Relaxed structures from a DFT study of an N vacancy near the interface of SiO2 on GaN(1-100)

They can include metastable forms and reference structures, such as a clean host or a free molecule. Learned potentials proposed many of the starting structures, and made any amorphous part.

A reaction's end (Ga80H5N79O70Si35, charge +2), relaxed in r2SCAN:
269
Lattice="12.7344 0 0 0 10.3688 0 -0.7418 0.9081 25.2844" pbc="T T T"
N 10.895 4.708 0.415
Ga 10.905 2.734 0.586
N 4.572 4.834 0.629
Ga 10.935 7.94 0.647
Ga 1.393 8.04 0.603
N 10.855 9.892 0.637
N 1.465 10.028 0.598
Ga 1.406 2.792 0.678
N 7.712 4.615 0.705
N 1.397 4.744 0.669
Ga 7.737 8.016 0.692
Ga 4.593 2.877 0.795
Ga 4.549 8.056 0.798
N 4.623 10.009 0.827
Ga 7.731 2.699 0.935
N 7.699 9.983 0.904
Ga 12.522 0.236 1.483
Ga 9.339 5.364 1.54
Ga 12.483 5.423 1.462
N 12.512 2.186 1.57
Ga 2.969 5.476 1.59
N 9.344 7.311 1.627
N 12.549 7.373 1.59
Ga 9.349 0.21 1.713
Ga 2.987 0.277 1.685
N 2.982 2.227 1.684
N 9.405 2.155 1.721
Ga 6.165 5.423 1.651
N 2.92 7.416 1.677
N 6.157 7.365 1.688
Ga 6.149 0.263 1.832
N 6.112 2.203 1.832
Ga 12.512 2.818 3.403
N 2.973 4.804 3.441
N 9.347 4.771 3.423
N 12.508 4.78 3.352
Ga 12.535 8.003 3.418
N 12.53 9.966 3.374
Ga 2.968 2.849 3.495
Ga 9.371 2.818 3.509
N 6.147 4.798 3.503
Ga 2.943 8.02 3.498
Ga 6.157 7.996 3.517
Ga 9.352 7.968 3.457
N 9.353 9.925 3.524
N 2.969 9.976 3.502
Ga 6.148 2.848 3.6
N 6.149 9.944 3.613
Ga 1.354 5.423 4.33
Ga 10.947 5.415 4.333
Ga 1.354 0.243 4.359
Ga 7.772 0.224 4.442
Ga 10.966 0.217 4.367
N 1.357 2.199 4.38
N 7.775 2.182 4.448
N 10.961 2.173 4.406
Ga 4.543 5.439 4.402
Ga 7.766 5.419 4.381
N 1.358 7.373 4.421
N 4.539 7.383 4.436
N 7.763 7.362 4.423
N 10.96 7.363 4.392
Ga 4.541 0.243 4.451
N 4.537 2.198 4.464
Ga 1.363 2.826 6.204
Ga 10.937 2.821 6.216
N 1.368 4.782 6.205
N 7.755 4.782 6.238
N 10.94 4.778 6.203
Ga 1.377 8.012 6.243
Ga 7.76 8.008 6.245
Ga 10.958 8.002 6.221
N 1.375 9.965 6.217
N 10.954 9.954 6.225
Ga 4.553 2.838 6.268
Ga 7.764 2.828 6.258
N 4.55 4.793 6.266
Ga 4.55 8.015 6.264
N 4.549 9.964 6.283
N 7.761 9.958 6.279
N 12.516 2.177 7.146
Ga 2.942 5.43 7.145
Ga 6.164 5.429 7.148
Ga 9.355 5.418 7.13
Ga 12.521 5.421 7.126
Ga -0.202 10.59 7.141
Ga 9.366 10.599 7.143
N 2.949 2.191 7.156
N 6.162 2.197 7.173
N 9.355 2.185 7.18
N -0.191 7.368 7.211
N 2.955 7.377 7.225
N 6.151 7.377 7.179
N 9.368 7.367 7.157
Ga 2.951 10.602 7.153
Ga 6.156 10.608 7.152
Ga -0.244 2.82 8.945
Ga 2.963 2.829 8.958
Ga 6.168 2.849 8.984
Ga 9.332 2.825 9
N -0.224 4.777 8.996
N 2.941 4.789 9.034
N 6.162 4.803 9.016
N 9.347 4.775 8.988
Ga -0.176 7.995 9.045
Ga 6.159 8.027 8.998
Ga 9.373 8.016 8.969
N -0.191 9.943 8.996
N 2.965 9.963 9.005
N 6.154 9.974 8.993
N 9.358 9.968 8.993
Ga 2.971 8.016 9.061
N 1.351 2.172 9.843
N 4.564 2.201 9.877
N 10.928 2.183 9.931
Ga 1.345 5.407 9.935
Ga 7.778 5.418 9.919
Ga 10.912 5.404 9.912
Ga 4.561 5.47 9.88
N 7.776 7.367 9.873
N 10.96 7.352 9.946
Ga 1.386 10.568 9.921
Ga 4.564 10.608 9.897
Ga 7.747 10.631 9.871
Ga 10.952 10.592 9.892
N 7.737 2.219 9.963
N 4.565 7.412 10.011
N 1.419 7.347 10.127
Ga 1.313 2.877 11.583
Ga 7.81 8.061 11.644
Ga 10.899 2.828 11.74
Ga 4.554 2.862 11.657
N 4.607 4.831 11.706
N 10.968 9.942 11.724
N 4.558 10.019 11.743
N 7.738 10.005 11.687
Ga 7.716 2.841 11.811
N 7.843 4.783 11.797
N 10.924 4.772 11.788
Ga 10.975 7.992 11.751
Ga 4.645 8.099 11.843
N 1.417 9.937 11.767
Ga 1.447 8.018 12.009
N 2.897 2.296 12.482
Ga -0.102 5.324 12.478
N -0.19 2.151 12.619
Ga 6.263 5.43 12.64
N 6.292 7.376 12.637
Ga 9.344 10.584 12.6
N 9.332 2.148 12.653
N 9.357 7.429 12.652
Ga -0.192 10.492 12.682
Ga 2.978 10.645 12.713
Ga 6.164 10.6 12.688
N 6.072 2.201 12.756
Ga 9.389 5.456 12.822
Ga 3.392 5.575 12.918
N -0.175 7.251 12.873
N 3.19 7.453 13.178
H 9.371 2.43 13.635
O 2.491 4.507 13.997
Si 2.797 2.921 14.103
O -0.204 4.327 14.24
O 5.892 4.522 14.177
O -0.139 9.531 14.248
O 6.146 9.591 14.208
O 9.248 9.783 14.204
H 2.941 10.411 14.213
Si -0.006 2.634 14.254
Si 5.716 2.936 14.344
Si 6.434 8.022 14.285
Si 9.277 8.188 14.264
Si 12.211 7.995 14.502
O 9.504 5.03 14.586
O 1.471 2.304 14.804
O 4.183 2.583 14.802
O 7.887 7.626 14.903
O 10.663 7.718 14.925
H 0.214 4.822 14.968
O 5.274 7.161 15.008
Si 3.704 7.577 14.979
O 11.576 1.889 15.053
O 6.553 2.219 15.479
O 0.205 7.238 15.729
O 3.702 9.004 15.739
O 2.95 6.45 15.859
Si 9.351 4.725 16.167
O 7.879 4.161 16.472
Si 11.32 2.267 16.625
O 10.384 3.548 16.58
Si 7.252 2.734 16.845
O 8.264 1.519 17.074
O 0.019 2.701 17.214
O 9.624 5.889 17.24
O 10.745 1.005 17.428
Si 0.145 7.532 17.364
Si 3.92 9.213 17.361
Si 2.854 6.407 17.514
O 0.484 9.108 17.483
O 2.813 10.333 17.726
O 1.292 6.528 17.915
O 3.653 7.73 17.984
O 5.323 9.655 18.036
O 6.35 2.968 18.137
Si 9.31 1.091 18.199
O 3.477 5.079 18.171
O 11.521 7.265 18.162
Si 1.427 9.963 18.484
Si 10.134 6.554 18.626
Si 0.428 2.484 18.78
O 8.915 10.062 18.807
O 0.728 0.924 19.022
O 1.687 3.402 19.032
O 8.968 7.551 19.108
O 9.397 2.273 19.3
Si 3.126 3.991 19.348
O 4.185 2.788 19.41
Si 5.769 2.546 19.582
O 11.941 2.954 19.702
O 1.799 8.97 19.674
Si 5.638 9.839 19.653
O 6.077 1.002 19.893
O 10.439 5.619 19.929
Si 8.535 8.905 19.856
O 6.922 8.935 20.093
Si 10.592 2.409 20.401
O 4.282 9.554 20.512
O 6.413 3.397 20.796
O 3.092 4.655 20.807
Si 2.894 8.75 20.834
O 10.89 0.916 20.909
O 3.3 7.207 20.878
O 8.162 5.344 21.148
O 5.459 5.792 21.215
O 9.427 9.109 21.203
Si 9.763 5.093 21.323
O 10.101 3.51 21.465
Si 3.861 5.866 21.523
Si 6.695 4.792 21.559
O 12.056 8.992 21.762
Si 10.719 9.926 21.776
O 2.054 9.127 22.145
O 10.345 5.774 22.704
Si 0.573 9.282 22.791
O 3.469 5.794 23.102
O 0.318 10.872 23.108
O 6.713 4.69 23.179
O 10.535 10.452 23.285
O 2.633 0.881 23.841
O 8.214 11.04 23.823
O 5.43 11.067 23.885
O 8.271 6.624 23.955
Si 9.877 6.478 24.099
O 5.622 6.823 24.13
O 0.537 8.422 24.155
Si 9.746 1.044 24.276
Si 1.1 1.285 24.254
Si 6.9 5.869 24.259
O 10.088 2.61 24.358
O 0.792 2.849 24.363
Si 4.03 6.622 24.362
O 10.446 7.937 24.364
Si 6.862 1.168 24.54
Si 4.033 1.298 24.496
O 4.077 2.895 24.539
O 3.462 8.1 24.519
H 7.038 8.725 24.47
O 6.952 2.741 24.659
H 0.689 5.992 24.987

A reaction's end (Ga80H5N79O70Si35, charge +2), relaxed in r2SCAN:
269
Lattice="12.7344 0 0 0 10.3688 0 -0.7418 0.9081 25.2844" pbc="T T T"
N 10.901 4.693 0.423
Ga 10.901 2.716 0.587
N 4.572 4.817 0.622
Ga 1.392 8.026 0.591
N 10.852 9.876 0.634
N 1.458 10.017 0.601
Ga 1.4 2.778 0.688
N 7.716 4.591 0.704
N 1.394 4.73 0.673
Ga 10.932 7.927 0.656
Ga 7.734 7.996 0.697
Ga 4.589 2.861 0.799
Ga 4.548 8.039 0.801
N 4.618 9.992 0.835
Ga 7.725 2.677 0.938
N 7.693 9.962 0.909
Ga 12.515 0.219 1.485
Ga 9.335 5.346 1.535
Ga 12.482 5.408 1.466
N 12.505 2.168 1.575
Ga 6.165 5.402 1.649
Ga 2.969 5.461 1.585
N 9.342 7.293 1.633
N 12.551 7.359 1.593
Ga 9.344 0.191 1.712
Ga 2.98 0.259 1.689
N 9.401 2.134 1.721
N 2.977 2.211 1.688
N 6.155 7.345 1.695
N 2.915 7.401 1.675
Ga 6.143 0.245 1.838
N 6.107 2.185 1.839
Ga 12.497 2.798 3.406
N 9.326 4.75 3.413
N 2.959 4.787 3.441
N 12.494 4.762 3.356
Ga 12.524 7.984 3.421
N 12.516 9.947 3.378
Ga 2.956 2.83 3.499
Ga 9.356 2.797 3.508
N 6.133 4.78 3.508
Ga 2.929 8.001 3.498
Ga 6.145 7.976 3.524
Ga 9.339 7.951 3.461
N 9.34 9.906 3.525
N 2.953 9.958 3.506
Ga 6.136 2.83 3.606
N 6.135 9.925 3.621
Ga 1.342 5.402 4.33
Ga 10.918 5.397 4.314
Ga 1.339 0.224 4.363
Ga 7.759 0.205 4.446
Ga 10.95 0.196 4.369
N 1.343 2.18 4.386
N 10.946 2.151 4.407
Ga 4.526 5.421 4.407
Ga 7.754 5.4 4.384
N 7.753 7.343 4.431
N 10.948 7.344 4.399
N 1.344 7.351 4.429
N 4.523 7.365 4.442
Ga 4.525 0.224 4.455
N 4.523 2.18 4.468
N 7.764 2.164 4.454
Ga 1.339 2.8 6.212
Ga 10.91 2.791 6.216
N 10.881 4.749 6.173
N 1.335 4.76 6.214
N 7.74 4.764 6.245
Ga 10.929 7.986 6.231
N 1.351 9.941 6.223
N 10.926 9.932 6.229
Ga 4.53 2.823 6.27
Ga 7.748 2.81 6.264
N 4.517 4.779 6.273
Ga 1.354 7.99 6.252
Ga 4.524 7.997 6.271
Ga 7.742 7.99 6.254
N 4.522 9.946 6.287
N 7.742 9.94 6.284
Ga 12.449 5.41 7.041
N 12.488 2.135 7.143
Ga 6.142 5.411 7.137
Ga 12.506 10.549 7.149
Ga 6.131 10.589 7.149
N 2.927 2.175 7.161
N 6.143 2.177 7.169
N 9.337 2.173 7.199
Ga 2.906 5.419 7.17
Ga 9.331 5.399 7.156
N 9.348 7.348 7.178
N 12.515 7.34 7.23
N 2.925 7.363 7.238
N 6.13 7.359 7.18
Ga 2.925 10.583 7.162
Ga 9.343 10.584 7.154
Ga 12.447 2.731 8.95
N 12.345 4.689 8.905
Ga 2.95 2.818 8.962
Ga 6.153 2.819 8.981
Ga 9.32 2.82 9.022
N 2.93 4.782 9.044
N 6.175 4.774 8.995
N 9.354 4.774 9.033
Ga 6.134 8.012 8.998
Ga 9.352 8.004 8.991
N -0.227 9.906 9.011
N 2.931 9.938 9.012
N 6.123 9.957 8.987
N 9.333 9.955 9.003
H 0.564 4.995 9.075
Ga -0.189 7.944 9.084
Ga 2.939 7.994 9.077
N 1.334 2.144 9.83
N 4.549 2.177 9.873
Ga 4.605 5.437 9.867
Ga 7.757 5.406 9.926
N 7.748 7.353 9.885
Ga 1.351 10.519 9.938
Ga 4.534 10.584 9.902
Ga 7.713 10.62 9.866
Ga 10.918 10.577 9.919
N 7.721 2.207 9.966
N 10.901 2.176 9.972
Ga 10.901 5.428 10.012
N 4.543 7.379 9.998
N 10.936 7.36 10.003
N 1.399 7.321 10.206
Ga 1.806 5.443 10.506
Ga 1.36 2.755 11.595
Ga 4.556 2.839 11.66
N 4.572 4.804 11.691
Ga 7.732 8.059 11.654
N 4.509 9.972 11.733
N 7.685 9.995 11.673
Ga 7.687 2.819 11.818
Ga 10.907 2.865 11.789
N 7.739 4.77 11.817
Ga 4.563 8.048 11.842
Ga 10.911 8.03 11.811
N 1.341 9.922 11.792
N 10.914 9.968 11.758
N 10.857 4.815 11.872
Ga 1.348 7.999 12.115
N 2.932 2.243 12.498
N -0.177 2.195 12.612
N 6.219 7.346 12.635
Ga 9.278 10.606 12.592
N 6.073 2.152 12.745
N 9.315 2.166 12.664
Ga 6.133 5.401 12.682
N 9.27 7.454 12.697
Ga -0.239 10.571 12.701
Ga 2.942 10.596 12.722
Ga 6.111 10.557 12.684
Ga 3.105 5.481 12.755
Ga 9.225 5.488 12.776
N -0.365 7.36 13.052
N 3.075 7.413 13.135
Ga 11.837 5.519 13.398
H 9.332 2.406 13.657
O 2.797 4.437 14.132
Si 2.879 2.844 14.151
O 5.947 4.433 14.206
O 6.057 9.55 14.204
O 9.037 9.837 14.195
H 2.878 10.325 14.208
Si 0.079 2.746 14.257
O 0.06 4.345 14.299
Si 6.328 7.98 14.287
Si 9.144 8.251 14.301
O -0.235 9.734 14.324
Si 5.745 2.853 14.354
O 10.031 5.205 14.525
Si 12.084 8.225 14.619
O 1.526 2.22 14.765
O 4.254 2.367 14.809
Si 3.595 7.549 14.925
O 7.785 7.594 14.92
O 5.159 7.093 14.967
O 10.534 7.924 15.031
O 11.649 1.995 15.068
O 6.637 2.184 15.482
O 3.666 8.992 15.675
O 2.757 6.514 15.819
O 0.091 7.457 15.813
O 8.211 4.086 16.061
Si 9.658 4.78 16.128
Si 11.529 2.322 16.658
Si 7.476 2.795 16.714
O 10.699 3.697 16.696
O 8.453 1.568 17
O 9.631 5.928 17.245
O 0.256 2.613 17.256
Si 3.897 9.225 17.292
Si 0.079 7.67 17.444
O 10.899 1.078 17.455
Si 2.743 6.474 17.464
O 0.418 9.239 17.61
O 2.807 10.358 17.677
O 3.622 7.751 17.923
O 6.683 3.204 18.049
O 1.214 6.638 17.958
O 5.31 9.661 17.957
O 3.395 5.138 18.056
Si 9.439 1.109 18.168
O 11.448 7.401 18.225
Si 1.478 10.016 18.545
Si 10.114 6.6 18.653
O 9.032 10.048 18.707
Si 0.551 2.494 18.852
O 8.901 7.541 19.132
O 0.868 0.961 19.212
O 4.368 2.955 19.154
O 1.784 3.42 19.179
O 9.454 2.256 19.31
Si 3.224 4.073 19.272
Si 5.936 2.693 19.404
Si 5.668 9.954 19.546
O 6.16 1.121 19.64
O 11.994 2.99 19.664
O 1.903 8.968 19.668
Si 8.563 8.963 19.804
O 10.478 5.654 19.93
O 6.955 9.076 20.029
Si 10.667 2.426 20.388
O 4.339 9.716 20.474
O 6.484 3.463 20.719
O 3.288 4.742 20.725
Si 2.996 8.84 20.84
O 10.988 0.945 20.913
O 3.482 7.324 20.922
O 9.466 9.168 21.145
O 8.246 5.362 21.177
O 5.597 5.881 21.237
Si 9.84 5.106 21.332
O 10.184 3.526 21.457
Si 3.996 5.941 21.507
Si 6.776 4.816 21.55
O 12.093 8.997 21.75
Si 10.764 9.948 21.753
O 2.105 9.186 22.133
O 10.41 5.777 22.724
Si 0.615 9.295 22.773
O 3.531 5.796 23.066
O 0.32 10.875 23.108
O 6.754 4.663 23.17
O 10.534 10.447 23.267
O 8.21 11.018 23.828
O 2.628 0.877 23.856
O 5.424 11.044 23.892
O 8.295 6.6 23.96
Si 9.902 6.467 24.109
O 5.648 6.803 24.142
O 0.578 8.425 24.134
Si 9.745 1.026 24.268
Si 1.095 1.283 24.261
Si 6.922 5.842 24.256
O 10.08 2.594 24.358
O 0.785 2.845 24.37
Si 4.052 6.607 24.354
O 10.463 7.929 24.377
Si 6.857 1.145 24.544
Si 4.032 1.284 24.504
O 4.081 2.879 24.547
O 3.483 8.084 24.517
H 7.046 8.707 24.475
O 6.942 2.719 24.663
H 0.683 5.971 24.988

A reaction's end (Ga80H5N79O70Si35, charge +2), relaxed in r2SCAN:
269
Lattice="12.7344 0 0 0 10.3688 0 -0.7418 0.9081 25.2844" pbc="T T T"
N 10.901 4.693 0.428
Ga 10.903 2.716 0.591
N 4.573 4.815 0.626
Ga 1.391 8.025 0.596
N 10.853 9.876 0.635
N 1.459 10.015 0.604
Ga 1.401 2.777 0.692
N 7.722 4.592 0.712
N 1.394 4.729 0.678
Ga 10.933 7.926 0.661
Ga 7.738 7.995 0.7
Ga 4.591 2.859 0.802
Ga 4.549 8.036 0.801
N 4.62 9.99 0.835
Ga 7.73 2.677 0.942
N 7.696 9.961 0.911
Ga 12.517 0.218 1.489
Ga 12.482 5.407 1.475
N 12.506 2.167 1.579
Ga 9.343 5.345 1.551
Ga 2.969 5.459 1.589
N 9.344 7.292 1.639
N 12.552 7.358 1.598
Ga 9.347 0.19 1.716
Ga 2.982 0.257 1.691
N 9.404 2.135 1.728
N 2.979 2.208 1.69
Ga 6.17 5.402 1.651
N 6.157 7.344 1.694
N 2.917 7.398 1.676
Ga 6.146 0.243 1.838
N 6.111 2.183 1.838
Ga 12.5 2.797 3.412
N 2.962 4.784 3.442
N 9.342 4.75 3.434
N 12.497 4.76 3.363
Ga 12.526 7.983 3.426
N 12.517 9.946 3.38
Ga 2.959 2.828 3.5
Ga 9.364 2.797 3.517
N 6.146 4.777 3.505
Ga 9.345 7.948 3.468
Ga 2.931 7.998 3.5
Ga 6.15 7.974 3.524
N 9.345 9.905 3.529
N 2.955 9.954 3.507
Ga 6.142 2.827 3.605
N 6.14 9.922 3.62
Ga 1.342 5.4 4.336
Ga 10.938 5.394 4.348
Ga 1.34 0.22 4.365
Ga 7.763 0.203 4.447
Ga 10.954 0.196 4.376
N 1.346 2.176 4.386
N 10.951 2.153 4.418
Ga 4.538 5.416 4.396
Ga 7.762 5.397 4.392
N 1.347 7.35 4.43
N 7.756 7.341 4.433
N 10.952 7.343 4.406
N 4.528 7.36 4.438
Ga 4.529 0.219 4.452
N 4.529 2.173 4.463
N 7.768 2.162 4.457
Ga 1.344 2.798 6.211
Ga 10.921 2.799 6.23
N 1.345 4.756 6.211
N 10.922 4.756 6.221
Ga 10.94 7.981 6.237
N 1.348 9.938 6.224
N 10.932 9.932 6.234
Ga 4.539 2.811 6.264
Ga 7.754 2.807 6.267
N 4.543 4.766 6.253
N 7.751 4.762 6.254
Ga 1.353 7.985 6.254
Ga 4.529 7.989 6.267
Ga 7.746 7.986 6.255
N 4.527 9.937 6.282
N 7.746 9.936 6.285
N 2.935 2.157 7.147
Ga 2.935 5.4 7.124
Ga 6.149 5.404 7.145
Ga 12.499 5.393 7.144
Ga 6.135 10.584 7.148
N 6.148 2.172 7.172
N 9.341 2.169 7.2
N 12.498 2.154 7.161
Ga 9.347 5.398 7.161
N -0.213 7.34 7.236
N 2.931 7.347 7.231
N 9.351 7.348 7.179
N 6.132 7.352 7.179
Ga 2.928 10.569 7.153
Ga 9.347 10.581 7.154
Ga 12.508 10.566 7.154
Ga 2.945 2.787 8.949
Ga 6.147 2.823 8.981
Ga 9.321 2.818 9.021
Ga 12.47 2.787 8.966
N -0.249 4.748 9.028
N 2.939 4.749 8.99
N 6.144 4.777 9.012
N 9.349 4.77 9.034
Ga 6.127 8.003 8.995
Ga 9.348 8.001 8.991
N -0.237 9.914 9.007
N 2.93 9.92 9.004
N 6.122 9.948 8.985
N 9.33 9.954 9.005
Ga -0.218 7.968 9.075
Ga 2.934 7.979 9.073
N 1.339 2.108 9.827
N 4.546 2.169 9.87
Ga 1.353 5.383 9.853
Ga 4.534 5.435 9.868
Ga 7.748 5.402 9.912
N 7.741 7.349 9.884
Ga 1.349 10.51 9.924
Ga 4.531 10.575 9.891
Ga 7.71 10.616 9.861
Ga 10.916 10.587 9.914
N 7.715 2.203 9.965
N 10.906 2.184 9.966
Ga 10.92 5.404 9.996
N 10.924 7.348 9.996
N 4.532 7.374 9.999
N 1.372 7.29 10.167
H 1.341 4.495 11.417
Ga 1.328 2.736 11.585
Ga 7.734 8.062 11.648
Ga 4.527 2.82 11.655
N 4.541 4.796 11.69
N 4.513 9.973 11.727
N 7.68 9.996 11.674
N 10.91 9.95 11.749
Ga 7.68 2.803 11.815
Ga 10.895 2.852 11.785
N 7.745 4.754 11.807
Ga 10.906 8.012 11.799
Ga 4.574 8.06 11.826
N 1.342 9.868 11.772
N 10.848 4.801 11.873
Ga 1.34 7.937 12.07
N 2.906 2.206 12.482
N -0.2 2.153 12.608
Ga 6.162 5.398 12.634
N 6.22 7.342 12.632
Ga 9.282 10.594 12.59
N 9.302 2.153 12.664
N 9.267 7.445 12.69
Ga -0.236 10.535 12.683
Ga 2.928 10.569 12.704
Ga 6.108 10.565 12.683
N 6.051 2.165 12.756
Ga 9.226 5.481 12.766
Ga 3.356 5.531 12.949
N -0.358 7.321 13.041
N 3.103 7.417 13.152
Ga 11.826 5.487 13.399
H 9.326 2.392 13.657
O 2.592 4.41 14.038
Si 2.808 2.82 14.118
O 5.826 4.477 14.174
O 6.06 9.551 14.199
O 9.045 9.825 14.194
H 2.88 10.301 14.192
Si 0.025 2.691 14.258
Si 5.692 2.885 14.35
O -0.043 4.284 14.347
Si 6.338 7.983 14.283
Si 9.153 8.239 14.295
O -0.217 9.701 14.307
O 9.988 5.202 14.526
Si 12.097 8.196 14.606
O 1.481 2.175 14.758
O 4.194 2.432 14.807
O 7.79 7.59 14.917
O 5.163 7.119 14.982
Si 3.605 7.593 14.951
O 10.545 7.903 15.017
O 11.606 1.921 15.068
O 6.575 2.24 15.495
O 3.666 9.025 15.704
O 2.785 6.516 15.816
O 0.099 7.437 15.809
O 8.154 4.125 16.08
Si 9.625 4.777 16.125
Si 11.479 2.286 16.648
Si 7.43 2.826 16.73
O 10.638 3.655 16.668
O 8.406 1.593 17
O 0.205 2.592 17.242
O 9.643 5.918 17.249
Si 3.895 9.237 17.325
Si 0.083 7.661 17.439
O 10.847 1.056 17.462
Si 2.751 6.469 17.467
O 0.43 9.228 17.601
O 2.807 10.369 17.712
O 3.618 7.753 17.931
O 1.219 6.627 17.951
O 5.311 9.66 17.982
O 6.645 3.218 18.073
O 3.401 5.131 18.057
Si 9.387 1.118 18.17
O 11.453 7.397 18.224
Si 1.465 10.014 18.556
Si 10.114 6.603 18.654
O 8.962 10.064 18.711
Si 0.521 2.489 18.836
O 1.763 3.414 19.137
O 8.9 7.55 19.119
O 0.838 0.958 19.209
O 4.346 2.948 19.197
O 9.425 2.264 19.312
Si 3.2 4.068 19.275
Si 5.917 2.688 19.433
Si 5.661 9.949 19.573
O 6.153 1.116 19.66
O 11.971 2.993 19.654
O 1.888 8.966 19.681
Si 8.544 8.961 19.81
O 10.468 5.664 19.938
O 6.938 9.059 20.059
Si 10.645 2.43 20.383
O 4.324 9.719 20.489
O 6.481 3.447 20.745
O 3.235 4.752 20.723
O 10.969 0.949 20.906
O 3.477 7.325 20.932
Si 2.983 8.838 20.853
O 9.462 9.166 21.14
O 8.232 5.367 21.178
O 5.571 5.855 21.234
Si 9.826 5.111 21.337
O 10.168 3.53 21.455
Si 3.972 5.932 21.511
Si 6.766 4.811 21.561
O 12.087 9.003 21.748
Si 10.756 9.952 21.75
O 2.094 9.183 22.144
O 10.401 5.776 22.728
Si 0.603 9.296 22.78
O 3.521 5.789 23.073
O 0.315 10.877 23.113
O 6.753 4.666 23.18
O 10.531 10.45 23.263
O 8.21 11.019 23.828
O 2.627 0.877 23.857
O 5.426 11.045 23.893
O 8.293 6.605 23.963
Si 9.9 6.469 24.115
O 5.645 6.8 24.145
O 0.566 8.424 24.139
Si 9.744 1.027 24.27
Si 1.095 1.283 24.265
Si 6.923 5.845 24.265
O 10.08 2.595 24.361
O 0.786 2.846 24.373
Si 4.049 6.603 24.358
O 10.461 7.93 24.38
Si 6.859 1.146 24.547
Si 4.032 1.283 24.506
O 4.082 2.879 24.547
O 3.479 8.08 24.519
H 7.048 8.705 24.478
O 6.946 2.719 24.667
H 0.68 5.97 24.993
